Relaxed point defects in LiNb3O8 (P21/c)

Each is one defect in a periodic cell, named by the atoms that it adds and removes. Nearby atoms may have rearranged, and its site needn't be the most stable one. Unless it was free, the lattice is the bulk crystal's, which may come from another functional.

As in place of one O atom (AsLi8Nb24O63, charge +1), loosely relaxed in r2SCAN:
96
Lattice="7.4916 -5.0249 0.0025 7.4916 5.0249 0.0025 2.9267 0 14.6363" pbc="T T T"
O 6.193 -2.099 0.623
O 2.443 -0.496 0.611
O 9.959 -0.485 0.603
O 6.145 2.909 0.684
Nb 5.266 1.252 1.061
Nb 12.802 1.317 1.055
Li 8.944 -3.807 1.204
Li 8.953 1.233 1.181
O 7.076 0.391 1.39
O 3.539 2.131 1.425
O 11.049 2.135 1.422
O 14.557 0.362 1.454
O 8.573 -2.068 2.276
O 4.705 -0.353 2.273
O 12.201 -0.325 2.313
O 8.558 2.968 2.279
Nb 10.563 -1.317 2.447
Nb 6.931 -1.233 2.385
Nb 6.884 3.729 2.391
Nb 3.059 -1.344 2.492
O 5.821 -2.812 3.034
O 9.532 0.322 3.118
O 5.792 2.122 3.124
O 2.025 0.316 3.175
O 6.843 -0.385 4.135
O 10.569 2.8 4.148
O 10.551 -2.186 4.154
O 14.289 -0.408 4.183
Nb 13.161 1.175 4.706
Nb 9.559 -3.806 4.815
Nb 9.575 1.074 4.842
Nb 5.699 1.183 4.863
O 4.021 0.413 5.027
O 11.526 0.362 5.001
O 7.901 2.022 4.996
O 7.836 -2.988 5.061
O 5.536 -2.131 5.724
O 9.038 -0.462 5.843
O 5.566 2.783 5.852
O 8.984 4.686 5.941
Li 11.179 -1.385 6.041
Li 3.74 -1.302 6.086
Nb 7.259 -1.322 6.246
Nb 7.475 3.567 6.235
O 6.442 0.342 6.615
O 10.18 -3.014 6.71
O 10.228 2.006 6.697
As 13.471 0.382 7.149
O 11.774 -0.206 7.829
O 7.608 -1.992 7.958
O 3.903 -0.359 8.012
O 7.713 2.911 7.954
Nb 10.474 -3.764 8.374
Nb 10.536 1.368 8.4
Li 6.627 1.29 8.472
O 12.288 -2.834 8.715
O 8.925 0.368 8.708
O 8.772 -4.627 8.814
O 12.332 2.235 8.809
Li 14.299 1.482 9.035
O 10.004 -2.075 9.55
O 6.344 -0.393 9.625
O 9.979 2.912 9.575
O 13.809 -0.504 9.742
Nb 12.124 -1.289 9.807
Nb 8.312 -1.15 9.788
Nb 4.655 -1.148 9.768
Nb 8.269 3.821 9.825
O 11.095 0.377 10.403
O 3.575 0.435 10.474
O 7.343 2.134 10.488
O 7.401 -2.797 10.573
O 12.119 -2.154 11.513
O 15.873 -0.35 11.499
O 8.39 -0.329 11.47
O 12.091 2.915 11.489
Nb 7.36 1.311 12.186
Nb 11.034 1.285 12.199
Nb 14.891 1.304 12.246
Nb 11.019 -3.779 12.279
O 9.366 2.045 12.339
O 9.381 -2.958 12.396
O 5.701 0.355 12.373
O 13.217 0.382 12.364
O 6.877 -2.134 13.237
O 14.367 -2.125 13.191
O 3.337 -0.379 13.221
O 10.864 -0.363 13.155
Li 8.997 -1.203 13.431
Li 8.973 3.779 13.462
Nb 5.154 -1.274 13.593
Nb 12.642 -1.255 13.578
O 11.74 2.113 13.936
O 11.765 -2.893 13.97
O 7.97 0.488 14.023
O 15.485 0.469 14.045

As in place of one O atom (AsLi8Nb24O63, charge +3), loosely relaxed in r2SCAN:
96
Lattice="7.4916 -5.0249 0.0025 7.4916 5.0249 0.0025 2.9267 0 14.6363" pbc="T T T"
O 2.481 -0.502 0.586
O 9.992 -0.482 0.567
O 6.242 -2.139 0.668
O 6.221 2.888 0.653
Nb 5.293 1.24 1.027
Li 8.994 1.237 1.109
Nb 12.846 1.25 1.064
Li 8.981 -3.794 1.157
O 7.142 0.385 1.411
O 3.605 2.13 1.402
O 11.118 2.115 1.443
O 14.622 0.349 1.486
O 8.625 -2.051 2.247
O 4.78 -0.371 2.229
Nb 6.978 -1.244 2.335
O 12.274 -0.352 2.303
O 8.638 2.934 2.275
Nb 6.953 3.666 2.326
Nb 3.118 -1.307 2.392
Nb 10.605 -1.297 2.396
O 5.855 -2.85 3.116
O 2.121 0.321 3.141
O 5.887 2.092 3.129
O 9.623 0.336 3.172
O 10.659 -2.158 4.101
O 6.843 -0.489 4.207
O 14.385 -0.482 4.197
O 10.699 2.887 4.154
Nb 13.394 1.118 4.7
Nb 9.7 -3.765 4.762
Nb 9.813 1.268 4.783
O 7.967 -2.885 4.913
Nb 5.785 1.253 4.906
O 4.136 0.433 5.022
O 11.696 0.435 5.04
O 8.019 2.075 5.018
O 9.256 -0.377 5.873
O 1.612 -0.289 5.901
O 5.651 2.877 5.865
Nb 7.594 -1.16 6.053
Nb 7.567 3.661 6.129
O 5.711 -2.575 6.213
Li 3.84 -1.305 6.213
Li 11.29 -1.273 6.162
O 10.251 -2.971 6.649
O 6.53 0.306 6.587
O 10.213 2.042 6.719
As 14.023 1.342 7.506
O 7.741 -2.272 7.685
O 7.591 3.076 7.874
O 3.816 -0.375 7.981
O 11.405 -0.315 7.989
Nb 10.387 -3.763 8.314
Nb 10.369 1.247 8.394
Li 6.658 1.264 8.473
O 8.694 -4.635 8.718
O 12.239 -2.919 8.69
O 8.695 0.288 8.677
O 12.154 2.213 8.79
O 9.898 -2.134 9.538
O 6.277 -0.546 9.499
O 9.831 2.878 9.578
Nb 12.018 -1.337 9.681
Nb 4.523 -1.138 9.722
O 13.692 -0.522 9.673
Nb 8.194 -1.235 9.826
Nb 8.191 3.851 9.792
Li 13.062 1.234 10.196
O 3.492 0.431 10.445
O 7.257 2.122 10.425
O 7.253 -2.889 10.523
O 11.091 0.42 10.454
O 8.352 -0.364 11.439
O 12.058 2.878 11.437
O 12.036 -2.127 11.483
O 15.832 -0.34 11.469
Nb 7.327 1.349 12.132
Nb 11.003 -3.741 12.234
Nb 10.962 1.29 12.229
O 5.684 0.351 12.303
O 13.207 0.414 12.316
Nb 14.912 1.318 12.264
O 9.295 2.06 12.327
O 9.348 -2.931 12.369
O 14.333 -2.118 13.147
O 6.866 -2.119 13.222
O 3.34 -0.356 13.191
O 10.824 -0.345 13.198
Li 8.97 -1.204 13.424
Li 8.986 3.785 13.398
Nb 5.137 -1.248 13.535
Nb 12.61 -1.242 13.527
O 11.759 -2.885 13.944
O 11.733 2.142 13.92
O 7.964 0.488 14.008
O 15.505 0.451 14.053

As in place of one O atom (AsLi8Nb24O63, atomic moments summing to 0.8 μB), loosely relaxed in r2SCAN:
96
Lattice="7.4916 -5.0249 0.0025 7.4916 5.0249 0.0025 2.9267 0 14.6363" pbc="T T T"
O 6.193 -2.107 0.624
O 2.453 -0.49 0.602
O 9.961 -0.485 0.595
O 6.15 2.902 0.674
Nb 5.256 1.253 1.067
Nb 12.792 1.313 1.07
Li 8.959 -3.805 1.213
Li 8.954 1.222 1.188
O 7.073 0.379 1.388
O 14.571 0.357 1.443
O 3.545 2.133 1.421
O 11.05 2.133 1.42
O 8.581 -2.069 2.269
O 4.711 -0.36 2.274
O 12.212 -0.341 2.292
O 8.566 2.954 2.253
Nb 6.931 -1.247 2.383
Nb 6.896 3.728 2.373
Nb 3.053 -1.337 2.499
Nb 10.56 -1.313 2.476
O 5.831 -2.826 3.039
O 9.524 0.325 3.109
O 5.808 2.113 3.112
O 2.026 0.308 3.157
O 10.577 -2.193 4.146
O 6.871 -0.388 4.132
O 10.574 2.812 4.146
O 14.297 -0.432 4.17
Nb 13.191 1.152 4.742
Nb 9.576 -3.852 4.839
Nb 9.567 1.081 4.845
O 11.522 0.365 4.949
Nb 5.726 1.181 4.853
O 4.053 0.405 5.018
O 7.922 2.053 4.981
O 7.869 -2.978 5.061
O 5.553 -2.113 5.717
O 9.054 -0.465 5.847
O 5.55 2.765 5.849
O 9.012 4.686 5.933
Li 11.189 -1.376 6.022
Li 3.752 -1.314 6.069
Nb 7.273 -1.329 6.235
Nb 7.422 3.613 6.239
O 6.466 0.345 6.609
O 10.209 -3.009 6.713
O 10.24 1.997 6.695
As 13.478 0.396 7.129
O 11.711 -0.229 7.877
O 7.607 -1.989 7.964
O 3.896 -0.365 8.018
O 7.707 2.937 7.962
Nb 10.478 -3.761 8.377
Nb 10.539 1.355 8.4
Li 6.614 1.301 8.458
O 12.291 -2.842 8.733
O 8.907 0.375 8.722
O 8.772 -4.613 8.82
O 12.329 2.232 8.82
Li 14.306 1.47 9.032
O 9.991 -2.075 9.552
O 6.33 -0.387 9.624
O 9.972 2.908 9.596
O 13.795 -0.495 9.749
Nb 12.112 -1.274 9.799
Nb 4.646 -1.151 9.775
Nb 8.3 -1.148 9.776
Nb 8.268 3.816 9.806
O 11.087 0.389 10.43
O 3.568 0.434 10.479
O 7.331 2.143 10.494
O 7.383 -2.792 10.58
O 12.095 -2.144 11.517
O 8.382 -0.321 11.469
O 15.859 -0.346 11.493
O 12.083 2.919 11.499
Nb 7.361 1.306 12.182
Nb 11.022 1.284 12.215
Nb 14.888 1.294 12.242
Nb 11.014 -3.771 12.282
O 9.373 -2.954 12.395
O 5.694 0.361 12.369
O 13.205 0.387 12.374
O 9.356 2.056 12.354
O 6.873 -2.132 13.235
O 14.359 -2.123 13.19
O 3.333 -0.375 13.222
O 10.85 -0.358 13.172
Li 8.986 -1.204 13.435
Li 8.963 3.783 13.459
Nb 5.156 -1.273 13.589
Nb 12.641 -1.256 13.579
O 11.74 2.117 13.945
O 11.758 -2.895 13.975
O 7.961 0.487 14.025
O 15.484 0.475 14.048

As in place of one O atom (AsLi8Nb24O63, charge +2, atomic moments summing to 0.7 μB), loosely relaxed in r2SCAN:
96
Lattice="7.4916 -5.0249 0.0025 7.4916 5.0249 0.0025 2.9267 0 14.6363" pbc="T T T"
O 6.191 -2.121 0.641
O 2.44 -0.499 0.619
O 9.965 -0.479 0.614
O 6.152 2.899 0.68
Nb 12.785 1.29 1.045
Nb 5.249 1.242 1.059
Li 8.941 -3.809 1.203
Li 8.967 1.233 1.177
O 7.09 0.39 1.395
O 3.541 2.128 1.423
O 11.047 2.122 1.425
O 14.553 0.356 1.478
O 8.574 -2.068 2.277
O 4.714 -0.365 2.262
O 12.21 -0.332 2.329
O 8.566 2.954 2.283
Nb 10.562 -1.322 2.449
Nb 6.934 -1.228 2.359
Nb 6.888 3.697 2.361
Nb 3.062 -1.35 2.488
O 5.783 -2.823 3.043
O 9.547 0.315 3.142
O 5.806 2.098 3.128
O 2.039 0.306 3.173
O 10.567 -2.195 4.154
O 6.812 -0.452 4.15
O 14.307 -0.449 4.207
O 10.581 2.799 4.155
Nb 13.225 1.164 4.641
Nb 9.583 -3.817 4.813
Nb 5.707 1.145 4.856
Nb 9.64 1.072 4.856
O 7.846 -3.008 5.034
O 4.031 0.372 5.026
O 11.582 0.367 5.015
O 7.926 1.991 5.007
O 5.581 -2.307 5.842
O 9.068 -0.474 5.848
O 5.568 2.754 5.843
O 8.974 4.68 5.932
Li 11.203 -1.401 6.033
Li 3.783 -1.339 6.106
Nb 7.469 3.545 6.152
Nb 7.322 -1.339 6.254
O 6.439 0.29 6.608
O 10.185 -3.02 6.698
O 10.23 2.008 6.71
As 13.424 0.398 7.267
O 11.757 -0.188 7.813
O 7.646 2.986 7.912
O 7.645 -1.995 7.964
O 3.892 -0.345 8.021
Nb 10.457 -3.756 8.377
Li 6.594 1.305 8.449
Nb 10.497 1.403 8.437
O 12.271 -2.815 8.714
O 8.887 0.397 8.703
O 8.741 -4.596 8.802
O 12.304 2.253 8.824
Li 14.307 1.541 9.064
O 10.001 -2.051 9.554
O 6.343 -0.388 9.624
O 9.941 2.945 9.565
O 13.776 -0.466 9.687
Nb 12.092 -1.291 9.828
Nb 4.646 -1.124 9.782
Nb 8.314 -1.119 9.81
Nb 8.227 3.854 9.818
O 11.069 0.388 10.398
O 3.561 0.452 10.479
O 7.316 2.159 10.476
O 7.395 -2.759 10.593
O 12.121 -2.145 11.519
O 8.393 -0.304 11.484
O 15.846 -0.332 11.485
O 12.077 2.925 11.492
Nb 7.346 1.335 12.177
Nb 11.02 1.297 12.208
Nb 11.009 -3.773 12.292
Nb 14.876 1.326 12.252
O 9.351 2.057 12.336
O 9.371 -2.954 12.407
O 5.695 0.363 12.374
O 13.208 0.39 12.359
O 14.362 -2.114 13.196
O 3.325 -0.37 13.231
O 10.859 -0.354 13.16
O 6.872 -2.128 13.258
Li 8.996 -1.199 13.441
Li 8.965 3.777 13.452
Nb 5.145 -1.263 13.595
Nb 12.637 -1.24 13.584
O 11.731 2.122 13.936
O 11.762 -2.879 13.972
O 7.962 0.493 14.024
O 15.476 0.455 14.039

Mo in place of one Nb atom (Li8MoNb23O64, charge -1, atomic moments summing to 1.9 μB), loosely relaxed in r2SCAN:
96
Lattice="7.4916 -5.0249 0.0025 7.4916 5.0249 0.0025 2.9267 0 14.6363" pbc="T T T"
O 2.45 -0.487 0.603
O 9.944 -0.481 0.575
O 6.169 -2.124 0.68
O 6.181 2.899 0.681
Nb 5.284 1.263 1.085
Nb 12.748 1.279 1.091
Li 8.944 -3.78 1.191
Li 8.955 1.241 1.207
O 7.097 0.358 1.43
O 14.578 0.367 1.443
O 3.575 2.124 1.416
O 11.058 2.143 1.469
O 8.571 -2.051 2.25
O 4.741 -0.369 2.279
O 12.231 -0.371 2.276
O 8.572 2.988 2.287
Nb 6.905 -1.273 2.409
Nb 6.895 3.762 2.408
Nb 3.036 -1.253 2.516
Nb 10.547 -1.306 2.461
O 5.853 2.113 3.138
O 5.861 -2.908 3.151
O 2.121 0.354 3.216
O 9.562 0.368 3.152
O 10.577 -2.166 4.097
O 6.862 -0.405 4.171
O 14.332 -0.408 4.183
O 10.627 2.863 4.179
Nb 9.644 1.201 4.835
Mo 9.688 -3.786 4.887
Nb 5.788 1.238 4.919
Nb 13.304 1.23 4.924
O 11.62 0.457 5.027
O 7.97 2.12 5.049
O 7.986 -2.916 5.073
O 4.115 0.467 5.061
O 5.62 -2.156 5.883
O 9.158 -0.393 5.872
O 5.593 2.857 5.873
O 9.078 4.63 5.881
Li 3.737 -1.283 6.112
Li 11.232 -1.279 6.103
Nb 7.439 -1.279 6.218
Nb 7.445 3.787 6.234
O 6.543 0.366 6.624
O 10.242 -3.033 6.719
O 13.975 0.37 6.652
O 10.251 2.019 6.731
O 7.677 -2.015 7.921
O 7.674 3.008 7.936
O 3.898 -0.391 8.005
O 11.379 -0.391 8.009
Nb 10.505 -3.777 8.39
Nb 10.498 1.25 8.388
Li 6.681 1.279 8.482
Li 14.167 1.285 8.494
O 8.789 -4.636 8.791
O 12.304 -2.873 8.76
O 8.778 0.389 8.771
O 12.302 2.149 8.763
O 9.946 -2.138 9.598
O 6.293 -0.46 9.604
O 13.78 -0.454 9.608
O 9.948 2.885 9.604
Nb 4.627 -1.243 9.729
Nb 12.116 -1.238 9.73
Nb 8.272 -1.207 9.777
Nb 8.269 3.807 9.764
O 7.298 -2.864 10.487
O 3.572 0.387 10.466
O 11.059 0.39 10.47
O 7.3 2.154 10.492
O 12.059 -2.125 11.49
O 8.329 -0.354 11.467
O 15.809 -0.355 11.471
O 12.064 2.904 11.495
Nb 11.004 -3.759 12.23
Nb 7.358 1.304 12.179
Nb 11.005 1.277 12.229
Nb 14.853 1.293 12.169
O 9.337 -2.974 12.352
O 5.686 0.372 12.364
O 13.172 0.378 12.357
O 9.337 2.057 12.356
O 6.848 -2.128 13.189
O 14.338 -2.124 13.183
O 3.331 -0.363 13.198
O 10.816 -0.359 13.193
Li 8.947 -1.23 13.457
Li 8.949 3.803 13.462
Nb 5.141 -1.265 13.577
Nb 12.618 -1.262 13.56
O 11.732 -2.9 13.95
O 7.964 0.496 14.035
O 15.449 0.505 14.043
O 11.735 2.127 13.957

Mo in place of one Nb atom (Li8MoNb23O64, charge -3, atomic moments summing to 3.8 μB), loosely relaxed in r2SCAN:
96
Lattice="7.4916 -5.0249 0.0025 7.4916 5.0249 0.0025 2.9267 0 14.6363" pbc="T T T"
O 2.451 -0.485 0.582
O 9.941 -0.483 0.574
O 6.178 -2.136 0.669
O 6.178 2.897 0.681
Nb 5.28 1.262 1.091
Nb 12.714 1.287 1.111
Li 8.918 -3.771 1.181
Li 8.969 1.248 1.205
O 7.111 0.354 1.418
O 3.573 2.116 1.428
O 11.053 2.111 1.447
O 14.59 0.354 1.453
O 8.57 -2.06 2.25
O 4.757 -0.383 2.247
O 12.236 -0.387 2.276
O 8.56 2.95 2.264
Nb 6.896 -1.273 2.385
Nb 6.897 3.763 2.41
Nb 10.532 -1.297 2.469
Nb 2.976 -1.177 2.481
O 5.836 -2.913 3.127
O 5.855 2.102 3.132
O 2.149 0.333 3.203
O 9.57 0.369 3.157
O 10.589 -2.134 4.11
O 6.866 -0.407 4.15
O 14.342 -0.411 4.189
O 10.608 2.872 4.151
Nb 9.687 1.25 4.827
Nb 5.806 1.229 4.937
Nb 13.324 1.282 4.94
Mo 9.733 -3.75 4.96
O 7.881 -2.884 5.042
O 4.144 0.445 5.043
O 11.635 0.474 5.033
O 7.981 2.126 5.047
O 5.578 -2.13 5.888
O 9.166 -0.378 5.867
O 5.584 2.86 5.868
O 9.091 4.622 5.907
Li 3.731 -1.26 6.104
Li 11.271 -1.237 6.121
Nb 7.488 -1.289 6.184
Nb 7.451 3.791 6.224
O 6.543 0.361 6.609
O 13.978 0.372 6.655
O 10.248 2.03 6.731
O 10.227 -2.98 6.788
O 7.679 -2.028 7.892
O 7.663 3.006 7.931
O 3.893 -0.39 8.009
O 11.39 -0.393 8.009
Nb 10.502 -3.769 8.43
Nb 10.477 1.241 8.395
Li 6.686 1.258 8.45
Li 14.164 1.275 8.488
O 8.78 -4.634 8.8
O 12.319 -2.872 8.768
O 8.786 0.418 8.764
O 12.32 2.15 8.768
O 9.962 -2.133 9.614
O 6.288 -0.446 9.583
O 13.777 -0.44 9.61
O 9.955 2.895 9.599
Nb 8.248 -1.251 9.746
Nb 4.63 -1.249 9.718
Nb 12.115 -1.238 9.734
Nb 8.258 3.787 9.757
O 7.313 -2.851 10.545
O 3.574 0.388 10.477
O 11.059 0.397 10.462
O 7.293 2.158 10.486
O 12.062 -2.123 11.495
O 15.816 -0.378 11.468
O 8.308 -0.349 11.467
O 12.055 2.907 11.495
Nb 14.869 1.245 12.198
Nb 7.397 1.251 12.158
Nb 11.002 1.258 12.25
Nb 11.01 -3.77 12.254
O 9.343 -2.98 12.363
O 5.663 0.364 12.372
O 13.146 0.376 12.361
O 9.344 2.069 12.368
O 6.843 -2.136 13.192
O 14.328 -2.126 13.2
O 3.306 -0.373 13.206
O 10.796 -0.375 13.189
Nb 5.151 -1.269 13.541
Li 8.938 -1.25 13.453
Li 8.946 3.782 13.477
Nb 12.649 -1.276 13.556
O 11.727 2.118 13.949
O 11.721 -2.901 13.963
O 7.966 0.496 14.039
O 15.455 0.492 14.055

Mo in place of one Nb atom (Li8MoNb23O64, charge -2, atomic moments summing to 2.8 μB), loosely relaxed in r2SCAN:
96
Lattice="7.4916 -5.0249 0.0025 7.4916 5.0249 0.0025 2.9267 0 14.6363" pbc="T T T"
O 2.451 -0.486 0.579
O 9.941 -0.483 0.568
O 6.183 -2.14 0.669
O 6.177 2.891 0.681
Nb 5.289 1.251 1.094
Nb 12.717 1.289 1.099
Li 8.924 -3.781 1.197
Li 8.965 1.239 1.217
O 7.108 0.346 1.418
O 14.582 0.35 1.446
O 3.573 2.111 1.42
O 11.056 2.115 1.444
O 4.753 -0.387 2.248
O 8.573 -2.06 2.252
O 12.231 -0.384 2.271
O 8.564 2.954 2.266
Nb 6.9 -1.281 2.4
Nb 6.896 3.76 2.411
Nb 10.546 -1.317 2.467
Nb 2.982 -1.196 2.509
O 5.836 -2.914 3.128
O 9.561 0.361 3.146
O 5.854 2.1 3.131
O 2.15 0.328 3.203
O 10.6 -2.136 4.115
O 6.873 -0.411 4.16
O 14.339 -0.411 4.19
O 10.615 2.865 4.169
Nb 9.676 1.222 4.81
Nb 5.805 1.23 4.938
Nb 13.324 1.276 4.941
Mo 9.731 -3.752 4.955
O 4.145 0.446 5.045
O 11.63 0.478 5.032
O 7.987 2.124 5.048
O 7.886 -2.881 5.053
O 5.588 -2.134 5.899
O 9.169 -0.379 5.881
O 5.588 2.858 5.872
O 9.089 4.625 5.906
Li 3.727 -1.266 6.092
Li 11.267 -1.248 6.11
Nb 7.481 -1.291 6.198
Nb 7.453 3.788 6.223
O 6.545 0.36 6.614
O 13.978 0.368 6.656
O 10.25 2.029 6.739
O 10.223 -2.986 6.785
O 7.675 -2.011 7.928
O 7.667 3.005 7.94
O 3.892 -0.392 8.007
O 11.383 -0.39 8.009
Nb 10.504 -3.766 8.422
Nb 10.486 1.247 8.384
Li 6.682 1.264 8.453
Li 14.167 1.278 8.48
O 8.783 -4.635 8.801
O 12.315 -2.87 8.77
O 8.778 0.391 8.775
O 12.306 2.141 8.763
O 9.951 -2.121 9.614
O 6.285 -0.452 9.601
O 13.777 -0.447 9.61
O 9.951 2.884 9.6
Nb 4.624 -1.246 9.709
Nb 12.117 -1.237 9.731
Nb 8.261 3.795 9.747
Nb 8.256 -1.225 9.77
O 7.305 -2.867 10.498
O 3.573 0.386 10.476
O 11.057 0.393 10.469
O 7.302 2.155 10.503
O 12.059 -2.125 11.492
O 8.319 -0.352 11.46
O 15.805 -0.36 11.462
O 12.056 2.905 11.491
Nb 11.003 -3.762 12.238
Nb 7.362 1.293 12.189
Nb 11 1.277 12.227
Nb 14.864 1.268 12.185
O 9.341 -2.969 12.353
O 5.68 0.376 12.363
O 13.167 0.379 12.354
O 9.338 2.062 12.356
O 6.847 -2.128 13.175
O 14.335 -2.123 13.184
O 3.325 -0.367 13.199
O 10.811 -0.36 13.19
Li 8.946 -1.236 13.468
Li 8.947 3.795 13.483
Nb 5.141 -1.275 13.563
Nb 12.617 -1.263 13.561
O 11.732 -2.902 13.955
O 7.965 0.497 14.029
O 15.446 0.502 14.031
O 11.733 2.121 13.953

Mo in place of one Nb atom (Li8MoNb23O64, atomic moments summing to 0.9 μB), loosely relaxed in r2SCAN:
96
Lattice="7.4916 -5.0249 0.0025 7.4916 5.0249 0.0025 2.9267 0 14.6363" pbc="T T T"
O 2.444 -0.491 0.615
O 9.948 -0.498 0.593
O 6.164 -2.138 0.676
O 6.171 2.89 0.688
Li 8.94 -3.771 1.136
Nb 12.828 1.228 1.059
Nb 5.281 1.251 1.07
Li 8.939 1.214 1.19
O 14.591 0.344 1.441
O 7.077 0.351 1.43
O 3.561 2.114 1.458
O 11.07 2.097 1.457
O 8.563 -2.063 2.251
O 4.723 -0.386 2.275
O 12.227 -0.385 2.283
O 8.583 3.001 2.304
Nb 3.086 -1.376 2.446
Nb 6.904 -1.28 2.417
Nb 6.885 3.724 2.432
Nb 10.545 -1.313 2.461
O 5.859 -2.91 3.148
O 9.565 0.359 3.156
O 5.853 2.108 3.15
O 2.15 0.38 3.26
O 10.529 -2.153 4.142
O 6.863 -0.404 4.169
O 14.338 -0.397 4.172
O 10.619 2.866 4.163
Mo 9.672 -3.823 4.833
Nb 9.632 1.193 4.847
Nb 5.798 1.227 4.936
Nb 13.292 1.23 4.911
O 4.116 0.477 5.046
O 11.617 0.458 5.028
O 7.975 2.137 5.048
O 8.008 -2.922 5.079
O 9.096 4.657 5.848
O 5.627 -2.158 5.872
O 9.147 -0.385 5.878
O 5.607 2.868 5.871
Li 3.724 -1.277 6.109
Li 11.243 -1.277 6.129
Nb 7.436 -1.283 6.234
Nb 7.425 3.788 6.25
O 6.54 0.366 6.628
O 13.992 0.377 6.647
O 10.235 -3.04 6.679
O 10.25 2.026 6.719
O 7.677 -2.021 7.918
O 7.671 3.007 7.923
O 3.893 -0.385 7.997
O 11.38 -0.382 8
Nb 10.501 -3.772 8.367
Nb 10.502 1.26 8.383
Li 6.68 1.291 8.494
Li 14.163 1.29 8.506
O 12.291 -2.866 8.738
O 8.784 -4.639 8.76
O 8.78 0.391 8.766
O 12.297 2.159 8.755
O 9.938 -2.141 9.582
O 6.297 -0.459 9.598
O 13.782 -0.458 9.601
O 9.943 2.888 9.6
Nb 4.628 -1.235 9.73
Nb 12.115 -1.236 9.726
Nb 8.28 -1.19 9.782
Nb 8.277 3.828 9.776
O 7.288 -2.859 10.475
O 3.567 0.393 10.455
O 11.06 0.39 10.465
O 7.292 2.162 10.478
O 12.062 -2.123 11.483
O 8.334 -0.353 11.474
O 15.819 -0.347 11.469
O 12.064 2.908 11.492
Nb 11.001 -3.752 12.215
Nb 7.352 1.314 12.158
Nb 11.004 1.278 12.222
Nb 14.846 1.318 12.155
O 9.332 -2.972 12.345
O 5.687 0.373 12.358
O 13.18 0.378 12.359
O 9.333 2.051 12.352
O 6.847 -2.13 13.197
O 14.34 -2.128 13.189
O 3.333 -0.354 13.196
O 10.824 -0.353 13.197
Li 8.95 -1.224 13.445
Li 8.953 3.789 13.439
Nb 5.134 -1.255 13.573
Nb 12.623 -1.257 13.558
O 11.733 -2.894 13.942
O 7.952 0.493 14.037
O 15.463 0.483 14.032
O 11.734 2.134 13.954
